Relaxed structures from a DFT study of these cases:
- an O vacancy near the interface of monoclinic HfO2(001) on amorphous SiO2
- an O vacancy with added 2 H near the interface of monoclinic HfO2(001) on amorphous SiO2

They can include metastable forms and reference structures, such as a clean host or a free molecule. Learned potentials proposed many of the starting structures, and made any amorphous part.

A periodic cell (HHf50O178Si39, charge +1), relaxed in r2SCAN:
268
Lattice="11.4649 0 0 0.1224 11.5557 0 0 0 26.6217" pbc="T T T"
O 0.521 4.067 0.043
O 10.489 1.814 0.089
O 2.877 8.629 0.073
O 7.935 8.846 0.113
O 3.448 11.307 0.085
O 1.161 6.714 0.183
O 6.135 4.157 0.293
O 2.765 2.286 0.498
O 9.645 5.286 0.539
O 0.586 9.298 0.495
O 7.452 0.245 0.611
O 5.464 7.01 0.736
Hf 5.673 11.405 0.701
Hf 3.558 6.775 0.943
Hf 9.992 9.012 0.972
Hf 0.772 2.225 1.219
Hf 7.744 4.489 1.233
Hf 9.114 0.789 1.4
Hf 4.719 3.188 1.387
Hf 2.404 10.088 1.543
Hf 0.131 5.575 1.583
O 3.607 4.897 1.745
Hf 6.823 7.982 1.68
O 1.188 0.306 1.766
O 8.302 2.686 1.8
O 5.856 9.723 1.887
O 10.629 7.349 1.993
O 5.471 1.44 2.357
O 10.124 10.685 2.381
O 0.911 3.764 2.538
O 7.745 6.158 2.46
O 3.289 8.347 2.554
O 10.809 1.741 2.735
O 8.613 8.663 2.722
O 6.289 4.016 2.817
O 1.673 6.268 2.816
O 3.857 10.962 2.768
O 3.54 2.848 3.226
O 10.331 5.113 3.234
O 8.137 0.555 3.28
O 1.244 9.729 3.262
O 5.88 7.572 3.489
Hf 0.334 11.552 3.649
Hf 7.14 2.292 3.688
Hf 2.616 4.615 3.697
Hf 9.494 6.965 3.71
Hf 4.834 9.346 3.745
Hf 3.969 1.048 4.027
Hf 1.77 7.927 4.125
Hf 8.664 10.298 4.093
Hf 10.857 3.348 4.154
Hf 6.316 5.683 4.173
O 1.934 0.78 4.404
O 8.852 3.035 4.503
O 4.319 5.383 4.476
O 6.652 10.022 4.455
O 11.226 7.554 4.56
O 5.863 1.311 5.031
O 10.545 10.547 5.037
O 1.308 3.632 5.098
O 8.22 5.924 5.115
O 3.646 8.244 5.154
O 11.148 1.464 5.335
O 4.37 10.721 5.345
O 6.598 3.777 5.385
O 2.061 6.074 5.415
O 8.948 8.382 5.374
O 3.592 2.042 5.903
O 1.361 8.971 5.915
O 8.277 11.296 5.924
O 10.496 4.375 5.962
O 5.955 6.589 6.052
Hf 1.589 1.732 6.285
Hf 8.478 4.052 6.347
Hf 10.851 8.614 6.341
Hf 6.278 10.956 6.295
Hf 3.926 6.351 6.378
Hf 9.902 0.413 6.705
Hf 5.314 2.744 6.715
Hf 3.105 9.648 6.74
Hf 0.772 5.058 6.785
Hf 7.7 7.341 6.788
O 2.137 11.441 7.041
O 8.968 2.232 7.131
O 4.365 4.529 7.144
O 6.716 9.119 7.103
O 11.313 6.851 7.234
O 10.878 10.273 7.641
O 6.209 1.044 7.657
O 1.651 3.348 7.712
O 8.574 5.647 7.773
O 4.003 7.951 7.768
O 4.779 10.515 7.932
O 0.097 1.286 7.95
O 7.014 3.623 7.998
O 2.443 5.912 8.045
O 9.35 8.188 8.039
O 8.823 0.076 8.52
O 4.275 2.424 8.544
O 2.001 9.29 8.505
O 11.151 4.702 8.626
O 6.661 7.027 8.688
Hf 7.91 1.868 8.903
Hf 5.665 8.801 8.942
Hf 1.085 11.105 8.874
Hf 3.318 4.202 8.977
Hf 10.229 6.508 9.069
Hf 4.704 0.59 9.283
Hf 0.158 2.888 9.371
Hf 7.098 5.2 9.434
Hf 9.376 9.829 9.351
Hf 2.491 7.549 9.451
O 2.707 0.236 9.673
O 7.392 9.523 9.732
O 9.634 2.435 9.876
O 5.092 4.884 9.873
O 0.525 7.1 9.921
O 11.255 10.114 10.206
O 6.59 0.831 10.254
O 2.018 3.166 10.306
O 8.958 5.378 10.41
O 4.425 7.724 10.402
O 0.458 0.981 10.544
O 7.329 3.288 10.54
O 5.136 10.225 10.514
O 2.823 5.592 10.645
O 9.682 7.907 10.744
O 4.317 1.609 11.079
O 2.106 8.843 11.107
O 8.968 10.949 11.141
O 11.249 3.869 11.268
Hf 2.313 1.198 11.524
O 6.711 6.117 11.541
Hf 9.212 3.626 11.592
Hf 4.707 5.916 11.634
Hf 7.058 10.451 11.602
Hf 0.113 8.253 11.704
Hf 6.13 2.189 11.793
Hf 10.751 11.529 11.829
Hf 3.848 9.462 11.898
Hf 1.551 4.584 12.034
Hf 8.419 7.031 12.374
O 7.534 8.758 12.389
O 3.026 11.139 12.375
O 5.002 3.837 12.507
O 1.457 6.883 12.575
O 11.021 9.838 12.724
O 9.64 1.645 12.799
O 2.527 2.88 12.845
O 7.202 0.66 12.884
O 3.994 7.731 13.032
O 0.702 0.677 13.146
O 7.607 3.066 13.055
O 9.346 4.937 13.106
O 5.46 10.484 13.092
O 10.491 7.073 13.186
O 3.284 5.399 13.287
Si 3.983 3.072 13.541
O 4.754 1.565 13.627
Si 8.249 1.695 13.641
Si 2.705 6.889 13.596
O 0.481 4.782 13.676
Si 10.589 5.583 13.938
Si 5.021 0.016 14.244
O 1.596 9.841 14.29
O 8.117 6.966 14.387
Si 0.838 11.317 14.462
O 10.787 11.076 15.047
O 3.846 3.489 15.058
O 2.261 7.405 15.085
O 3.938 10.961 15.107
O 8.203 1.66 15.27
O 6.125 0.228 15.399
Si 1.569 8.802 15.535
O 10.404 5.383 15.554
O 8.914 9.203 15.615
O 1.541 0.415 15.725
Si 8.245 7.712 15.782
O 11.481 8.68 15.965
Si 10.333 9.847 16.005
Si 6.886 1.377 16.218
Si 2.903 11.101 16.316
O 5.996 2.737 16.41
Si 4.599 3.565 16.462
O 6.781 7.816 16.453
O 4.771 5.154 16.733
O 2.394 9.581 16.735
O 9.101 6.988 17.003
Si 10.28 5.899 17.065
O 3.546 2.97 17.529
O 0.241 6.588 17.511
O 10.284 10.445 17.502
O 3.436 0.296 17.582
O 7.199 0.798 17.7
O 4.584 7.713 17.71
Si 6.114 8.32 17.812
Si 4.289 6.122 17.923
O 6.338 9.906 17.869
O 2.699 5.988 18.2
O 10.078 4.793 18.281
Si 3.108 1.676 18.375
O 1.529 1.678 18.701
Si 1.252 6.358 18.707
Si 7.031 11.103 18.71
H 2.196 8.434 18.931
Si 10.066 10.691 19.061
O 5.087 5.615 19.223
O 6.679 7.713 19.219
O 1.509 7.941 19.43
O 8.478 10.728 19.373
O 10.73 0.464 19.53
O 3.994 1.733 19.708
Si 10.738 4.493 19.759
O 0.622 5.445 19.848
Si 0.428 1.536 19.878
O 10.778 9.441 19.873
O 5.945 11.374 19.872
O 11.17 2.967 19.992
Si 6.191 6.431 20.078
O 7.446 5.482 20.367
O 1.859 10.225 20.43
Si 0.728 9.082 20.514
Si 4.86 0.808 20.701
O 9.829 4.889 21.022
O 1.219 1.067 21.24
O 5.904 1.728 21.497
O 5.446 6.811 21.473
O 3.718 0.028 21.596
Si 8.348 5.037 21.634
Si 2.24 11.316 21.627
O 5.238 4.19 21.97
O 0.62 8.475 21.988
O 7.771 3.613 22.199
Si 6.268 3.009 22.394
Si 5.025 5.686 22.568
O 8.3 6.216 22.757
O 1.721 10.602 23.003
O 3.526 5.814 23.086
Si 0.758 9.32 23.405
O 6.051 2.467 23.907
O 5.988 5.81 23.858
O 10.764 9.784 23.873
Si 7.364 6.603 24.049
O 10.141 0.666 24.299
O 1.673 4.698 24.344
O 7.065 8.16 24.286
O 11.241 2.956 24.403
O 8.277 10.381 24.471
O 3.524 1.408 24.578
Si 3.192 5.167 24.552
O 1.336 8.384 24.572
O 10.661 5.463 24.749
Si 9.806 10.734 24.773
Si 4.791 2.419 24.902
O 4.11 3.873 24.901
Si 0.307 4.34 25.06
Si 11.091 1.58 25.195
Si 7.259 9.42 25.307
O 8.107 6.016 25.367
O 1.123 1.026 25.645
O 3.446 6.215 25.695
O 5.933 10.216 25.715
Si 9.67 6.199 25.791
Si 2.752 1.073 25.973
O 10.129 7.712 25.986
Si 1.377 8.197 26.187
O 5.202 1.825 26.37
O 9.987 10.731 26.383

A periodic cell (HHf50O178Si39, net moment 1 μB), relaxed in r2SCAN:
268
Lattice="11.4649 0 0 0.1224 11.5557 0 0 0 26.6217" pbc="T T T"
O 0.532 4.082 0.042
O 10.491 1.838 0.093
O 2.879 8.645 0.079
O 7.937 8.844 0.108
O 3.447 11.321 0.078
O 1.171 6.734 0.193
O 6.146 4.166 0.291
O 2.776 2.296 0.501
O 9.646 5.297 0.528
O 0.586 9.312 0.503
O 7.449 0.255 0.614
O 5.458 7.015 0.745
Hf 5.674 11.408 0.683
Hf 3.547 6.784 0.941
Hf 9.994 9.02 0.969
Hf 0.778 2.235 1.213
Hf 7.754 4.495 1.23
Hf 9.121 0.79 1.393
Hf 4.723 3.195 1.377
Hf 2.405 10.1 1.54
Hf 0.134 5.585 1.575
O 3.608 4.902 1.74
Hf 6.823 7.99 1.672
O 1.189 0.315 1.764
O 8.306 2.691 1.796
O 5.856 9.73 1.882
O 10.632 7.357 1.994
O 5.472 1.449 2.354
O 10.13 10.693 2.39
O 0.913 3.775 2.534
O 7.749 6.167 2.455
O 3.291 8.357 2.556
O 10.813 1.75 2.731
O 8.615 8.671 2.717
O 6.294 4.024 2.814
O 1.678 6.276 2.813
O 3.86 10.971 2.765
O 3.545 2.857 3.223
O 10.331 5.12 3.228
O 8.141 0.562 3.277
O 1.249 9.739 3.264
O 5.889 7.583 3.49
Hf 0.213 0.006 3.646
Hf 7.144 2.298 3.679
Hf 2.62 4.622 3.691
Hf 9.496 6.973 3.705
Hf 4.837 9.354 3.74
Hf 3.975 1.057 4.02
Hf 10.861 3.356 4.148
Hf 1.774 7.935 4.121
Hf 8.669 10.305 4.09
Hf 6.32 5.69 4.167
O 1.938 0.791 4.397
O 6.656 10.034 4.448
O 8.855 3.042 4.496
O 4.323 5.394 4.467
O 11.229 7.56 4.556
O 5.868 1.317 5.026
O 10.55 10.553 5.037
O 1.312 3.638 5.092
O 8.224 5.93 5.11
O 3.651 8.25 5.151
O 11.151 1.471 5.33
O 4.373 10.727 5.339
O 6.602 3.783 5.379
O 2.065 6.08 5.409
O 8.951 8.388 5.368
O 3.597 2.045 5.899
O 1.365 8.972 5.914
O 8.281 11.3 5.921
O 10.5 4.381 5.957
O 5.959 6.59 6.049
Hf 1.593 1.737 6.279
Hf 8.481 4.056 6.343
Hf 10.853 8.619 6.337
Hf 6.281 10.96 6.29
Hf 3.929 6.356 6.372
Hf 9.907 0.417 6.703
Hf 5.32 2.748 6.71
Hf 3.11 9.652 6.737
Hf 0.777 5.063 6.781
Hf 7.704 7.345 6.784
O 2.139 11.445 7.031
O 8.971 2.236 7.123
O 4.367 4.531 7.132
O 6.716 9.122 7.092
O 11.318 6.856 7.228
O 6.214 1.047 7.65
O 10.884 10.275 7.637
O 1.656 3.351 7.704
O 8.579 5.651 7.766
O 4.007 7.954 7.761
O 0.102 1.29 7.943
O 4.783 10.519 7.925
O 7.018 3.626 7.99
O 2.448 5.917 8.037
O 9.353 8.192 8.028
O 8.83 0.081 8.515
O 4.282 2.43 8.537
O 2.01 9.297 8.502
O 11.158 4.707 8.62
O 6.67 7.033 8.681
Hf 7.914 1.872 8.899
Hf 5.669 8.806 8.937
Hf 1.09 11.112 8.871
Hf 3.324 4.207 8.972
Hf 10.234 6.514 9.066
Hf 4.707 0.595 9.28
Hf 0.164 2.892 9.367
Hf 7.104 5.204 9.433
Hf 2.498 7.554 9.45
Hf 9.384 9.83 9.35
O 2.709 0.249 9.661
O 7.395 9.534 9.718
O 9.64 2.438 9.863
O 5.097 4.889 9.856
O 0.532 7.101 9.915
O 6.595 0.835 10.246
O 11.264 10.124 10.198
O 2.028 3.171 10.298
O 8.968 5.38 10.402
O 4.433 7.73 10.388
O 0.462 0.988 10.539
O 7.335 3.29 10.532
O 5.139 10.228 10.507
O 2.832 5.598 10.634
O 9.692 7.917 10.724
O 4.321 1.612 11.069
O 2.115 8.84 11.104
O 8.972 10.952 11.131
O 11.257 3.863 11.258
Hf 2.316 1.204 11.524
O 6.717 6.109 11.519
Hf 9.218 3.622 11.59
Hf 4.711 5.915 11.629
Hf 7.063 10.454 11.597
Hf 0.119 8.249 11.706
Hf 6.135 2.189 11.791
Hf 10.755 11.532 11.827
Hf 3.859 9.462 11.897
Hf 1.559 4.586 12.031
Hf 8.418 7.023 12.371
O 7.53 8.752 12.364
O 3.032 11.14 12.352
O 5.009 3.845 12.487
O 1.467 6.876 12.567
O 11.006 9.832 12.707
O 9.643 1.651 12.792
O 2.54 2.882 12.842
O 7.214 0.662 12.875
O 7.611 3.067 13.047
O 4.011 7.712 13.005
O 0.703 0.659 13.137
O 9.36 4.929 13.094
O 5.465 10.496 13.082
O 10.49 7.066 13.166
O 3.291 5.391 13.272
Si 3.998 3.088 13.541
O 4.778 1.582 13.609
Si 8.253 1.699 13.644
Si 2.718 6.883 13.59
O 0.485 4.779 13.659
Si 10.595 5.581 13.939
Si 5.035 0.032 14.24
O 1.601 9.823 14.26
O 8.084 6.929 14.353
Si 0.841 11.294 14.458
O 10.795 11.044 15.045
O 3.879 3.509 15.052
O 2.292 7.401 15.069
O 3.936 11.003 15.084
O 8.206 1.669 15.269
O 6.144 0.234 15.387
O 10.412 5.394 15.54
Si 1.595 8.795 15.53
O 8.943 9.143 15.522
O 1.539 0.418 15.703
Si 8.23 7.683 15.753
O 11.504 8.645 15.925
Si 10.34 9.79 15.983
Si 6.892 1.379 16.229
Si 2.906 11.113 16.307
O 5.998 2.734 16.417
O 6.769 7.857 16.399
Si 4.605 3.58 16.479
O 2.42 9.596 16.688
O 4.785 5.158 16.763
O 9.052 6.94 16.971
Si 10.266 5.881 17.073
O 3.534 2.97 17.513
O 10.226 10.337 17.484
O 3.429 0.316 17.567
O 0.174 6.587 17.563
O 4.576 7.712 17.646
O 7.207 0.784 17.699
Si 6.087 8.321 17.772
Si 4.213 6.149 17.917
O 6.319 9.909 17.855
O 2.635 5.984 18.113
O 10.016 4.721 18.224
Si 3.084 1.688 18.369
O 1.507 1.698 18.685
Si 7.032 11.083 18.71
Si 1.222 6.379 18.767
Si 10.066 10.588 19.058
O 4.993 5.663 19.247
O 6.664 7.703 19.172
O 10.741 0.378 19.444
O 8.469 10.685 19.368
O 1.371 7.733 19.62
O 3.981 1.736 19.695
Si 10.719 4.4 19.684
O 0.665 5.198 19.721
Si 0.386 1.476 19.84
O 10.763 9.38 19.891
O 5.946 11.382 19.868
O 11.023 2.847 19.966
Si 6.156 6.441 20.047
O 7.401 5.466 20.322
O 1.824 10.151 20.446
Si 0.745 8.93 20.48
Si 4.825 0.791 20.688
O 9.811 4.873 20.942
O 1.185 1.024 21.2
O 5.85 1.718 21.51
O 5.477 6.833 21.477
O 3.681 0.006 21.565
Si 8.339 5.021 21.56
Si 2.197 11.258 21.587
O 5.23 4.202 21.971
O 0.56 8.489 22.033
O 7.758 3.6 22.147
Si 6.254 3.009 22.368
Si 5.036 5.706 22.555
O 8.299 6.192 22.706
O 1.705 10.624 23.02
O 3.54 5.829 23.09
Si 0.744 9.337 23.398
H 4.185 8.843 23.762
O 6.061 2.489 23.9
O 5.995 5.828 23.854
O 10.767 9.804 23.94
Si 7.387 6.6 24.001
O 10.124 0.696 24.318
O 1.698 4.694 24.348
O 7.11 8.164 24.259
O 11.241 2.979 24.403
Si 3.212 5.181 24.548
O 8.271 10.412 24.492
O 3.531 1.43 24.576
O 1.332 8.405 24.582
O 10.694 5.492 24.749
Si 9.802 10.761 24.793
Si 4.805 2.434 24.894
O 4.127 3.89 24.926
Si 0.326 4.357 25.054
Si 11.09 1.606 25.194
O 8.13 6.019 25.327
Si 7.267 9.415 25.294
O 1.124 1.059 25.656
O 3.45 6.231 25.695
O 5.933 10.199 25.715
Si 9.68 6.211 25.777
Si 2.757 1.09 25.965
O 10.134 7.722 25.996
Si 1.378 8.217 26.182
O 5.213 1.831 26.364
O 9.972 10.765 26.411

A periodic cell (HHf50O178Si39, net moment 1 μB), relaxed in r2SCAN:
268
Lattice="11.4649 0 0 0.1224 11.5557 0 0 0 26.6217" pbc="T T T"
O 10.519 1.854 0.114
O 0.567 4.096 0.056
O 2.902 8.656 0.082
O 7.961 8.854 0.113
O 3.48 11.335 0.111
O 1.189 6.754 0.191
O 6.185 4.196 0.31
O 2.819 2.315 0.534
O 9.671 5.315 0.519
O 0.613 9.327 0.507
O 7.482 0.256 0.631
Hf 5.708 11.417 0.698
O 5.468 7.04 0.754
Hf 3.559 6.795 0.954
Hf 10.02 9.033 0.975
Hf 0.807 2.246 1.232
Hf 7.796 4.504 1.247
Hf 9.151 0.799 1.408
Hf 4.763 3.214 1.399
Hf 0.158 5.601 1.58
Hf 2.426 10.104 1.551
Hf 6.843 8.001 1.677
O 1.215 0.326 1.78
O 8.331 2.694 1.812
O 3.639 4.913 1.761
O 5.878 9.742 1.896
O 10.653 7.368 2.002
O 5.497 1.456 2.372
O 10.155 10.701 2.402
O 0.935 3.788 2.548
O 7.769 6.178 2.461
O 3.308 8.367 2.566
O 10.839 1.759 2.746
O 8.635 8.681 2.726
O 6.321 4.029 2.829
O 1.702 6.287 2.815
O 3.876 10.974 2.788
O 3.571 2.866 3.243
O 10.344 5.124 3.225
O 8.166 0.567 3.293
O 1.265 9.744 3.275
O 5.908 7.588 3.497
Hf 0.231 0.011 3.659
Hf 7.162 2.299 3.694
Hf 2.639 4.628 3.702
Hf 9.512 6.98 3.711
Hf 4.854 9.359 3.753
Hf 3.992 1.062 4.035
Hf 1.79 7.942 4.131
Hf 8.686 10.309 4.102
Hf 10.877 3.365 4.158
Hf 6.336 5.698 4.176
O 1.955 0.795 4.412
O 8.873 3.047 4.508
O 4.34 5.399 4.48
O 6.672 10.037 4.462
O 11.245 7.56 4.567
O 5.884 1.319 5.042
O 1.327 3.641 5.105
O 8.238 5.934 5.117
O 10.566 10.556 5.051
O 3.664 8.253 5.161
O 11.165 1.474 5.344
O 6.616 3.784 5.392
O 2.078 6.082 5.418
O 8.966 8.39 5.379
O 4.39 10.728 5.357
O 3.61 2.044 5.915
O 1.377 8.974 5.925
O 8.296 11.3 5.935
O 10.512 4.388 5.964
O 5.972 6.593 6.059
Hf 1.607 1.736 6.292
Hf 10.866 8.618 6.349
Hf 6.296 10.959 6.304
Hf 8.494 4.056 6.353
Hf 3.942 6.356 6.383
Hf 9.92 0.417 6.716
Hf 5.333 2.749 6.723
Hf 3.121 9.653 6.749
Hf 0.789 5.064 6.791
Hf 7.717 7.347 6.793
O 2.149 11.444 7.047
O 8.981 2.235 7.135
O 4.375 4.53 7.143
O 6.727 9.121 7.106
O 11.329 6.855 7.24
O 6.222 1.045 7.664
O 1.664 3.349 7.716
O 10.893 10.273 7.65
O 8.586 5.651 7.772
O 4.015 7.953 7.771
O 4.792 10.516 7.941
O 0.111 1.285 7.959
O 7.026 3.623 8
O 2.455 5.915 8.047
O 9.361 8.19 8.04
O 8.836 0.076 8.527
O 2.015 9.294 8.513
O 4.291 2.427 8.551
O 11.164 4.702 8.628
O 6.676 7.03 8.69
Hf 7.917 1.866 8.908
Hf 5.674 8.801 8.95
Hf 1.094 11.106 8.886
Hf 3.327 4.202 8.981
Hf 10.237 6.508 9.076
Hf 4.71 0.591 9.292
Hf 0.169 2.888 9.378
Hf 7.105 5.2 9.44
Hf 9.386 9.826 9.365
Hf 2.498 7.55 9.461
O 2.713 0.242 9.676
O 7.398 9.53 9.733
O 9.644 2.426 9.87
O 5.096 4.885 9.864
O 0.534 7.093 9.93
O 11.266 10.117 10.214
O 6.597 0.828 10.259
O 2.032 3.165 10.309
O 8.968 5.369 10.403
O 4.433 7.724 10.398
O 7.335 3.28 10.54
O 5.141 10.221 10.523
O 0.465 0.981 10.56
O 2.83 5.593 10.646
O 9.693 7.907 10.734
O 4.321 1.599 11.086
O 2.112 8.831 11.116
O 8.973 10.941 11.151
O 11.258 3.853 11.267
Hf 2.318 1.194 11.54
O 6.714 6.099 11.516
Hf 9.216 3.604 11.592
Hf 4.708 5.909 11.637
Hf 7.062 10.445 11.616
Hf 0.114 8.24 11.721
Hf 6.135 2.181 11.802
Hf 10.757 11.523 11.846
Hf 3.857 9.454 11.908
Hf 1.558 4.578 12.04
Hf 8.408 7.005 12.372
O 7.523 8.74 12.377
O 3.018 11.127 12.37
O 5.005 3.838 12.492
O 1.46 6.875 12.589
O 11.012 9.823 12.727
O 9.636 1.641 12.81
O 7.208 0.652 12.889
O 2.537 2.873 12.852
O 4.009 7.705 13.015
O 7.606 3.059 13.059
O 9.354 4.922 13.075
O 5.45 10.486 13.103
O 0.687 0.645 13.174
O 10.474 7.06 13.189
O 3.286 5.385 13.279
Si 3.996 3.082 13.548
O 4.775 1.577 13.624
Si 2.717 6.877 13.603
Si 8.245 1.691 13.662
O 0.48 4.774 13.666
Si 10.581 5.563 13.936
Si 5.024 0.026 14.258
O 8.021 6.867 14.341
O 1.598 9.814 14.297
Si 0.82 11.277 14.492
O 3.873 3.515 15.054
O 2.306 7.392 15.088
O 3.918 11.032 15.117
O 10.78 11.005 15.088
O 8.189 1.664 15.287
O 6.144 0.209 15.395
O 8.954 9.063 15.439
O 10.354 5.333 15.523
Si 1.598 8.778 15.557
O 1.508 0.404 15.744
Si 8.197 7.639 15.727
O 11.513 8.612 15.963
Si 10.313 9.725 15.982
Si 6.875 1.359 16.246
Si 2.885 11.113 16.339
O 5.965 2.702 16.435
O 6.748 7.879 16.384
Si 4.576 3.553 16.493
O 2.423 9.583 16.722
O 4.776 5.125 16.796
O 9.008 6.893 16.951
Si 10.205 5.813 17.056
O 3.476 2.936 17.491
O 0.132 6.483 17.54
O 10.087 10.206 17.489
O 3.379 0.287 17.632
O 4.555 7.688 17.65
O 7.176 0.763 17.718
Si 6.064 8.312 17.764
Si 4.196 6.124 17.935
O 6.244 9.904 17.873
O 2.616 5.965 18.112
O 9.928 4.654 18.195
Si 3.034 1.685 18.401
O 1.457 1.698 18.716
Si 1.168 6.239 18.749
Si 6.967 11.072 18.733
Si 9.976 10.498 19.061
O 6.66 7.686 19.151
O 4.972 5.661 19.274
H 2.396 9.78 19.35
O 10.695 0.276 19.369
O 8.388 10.648 19.4
Si 10.656 4.291 19.634
O 0.663 4.971 19.61
O 3.957 1.79 19.706
O 1.206 7.53 19.695
Si 0.299 1.391 19.815
O 10.856 2.725 19.919
O 10.642 9.286 19.915
O 5.869 11.39 19.876
Si 6.156 6.437 20.047
O 1.741 10.037 20.005
O 7.402 5.464 20.317
Si 0.672 8.867 20.403
Si 4.821 0.864 20.707
O 9.825 4.868 20.906
O 1.036 0.951 21.191
O 5.925 1.784 21.439
Si 8.365 5.045 21.548
O 5.495 6.851 21.479
O 3.696 0.163 21.661
O 5.255 4.222 21.991
O 0.641 8.625 22
O 7.793 3.64 22.176
Si 2.174 0.467 22.271
Si 6.294 3.035 22.366
Si 5.065 5.729 22.567
O 8.336 6.237 22.673
O 3.574 5.85 23.113
O 1.765 10.699 23.105
Si 0.8 9.416 23.395
O 6.092 2.466 23.882
O 6.041 5.856 23.851
O 10.799 9.831 23.931
Si 7.433 6.634 23.98
O 10.164 0.716 24.335
O 7.143 8.194 24.253
O 11.252 3.002 24.423
O 1.748 4.664 24.358
O 8.304 10.437 24.506
O 3.594 1.424 24.629
Si 3.253 5.177 24.561
O 1.359 8.441 24.572
O 10.757 5.525 24.756
Si 9.838 10.777 24.799
Si 4.865 2.441 24.913
O 4.188 3.897 24.925
Si 0.367 4.371 25.067
Si 11.12 1.629 25.215
O 8.184 6.043 25.293
Si 7.298 9.435 25.299
O 1.162 1.1 25.688
O 3.47 6.218 25.718
O 5.964 10.217 25.723
Si 9.721 6.234 25.77
Si 2.795 1.11 26.006
O 10.166 7.747 25.999
Si 1.401 8.238 26.171
O 5.277 1.857 26.388
O 10.005 10.778 26.42
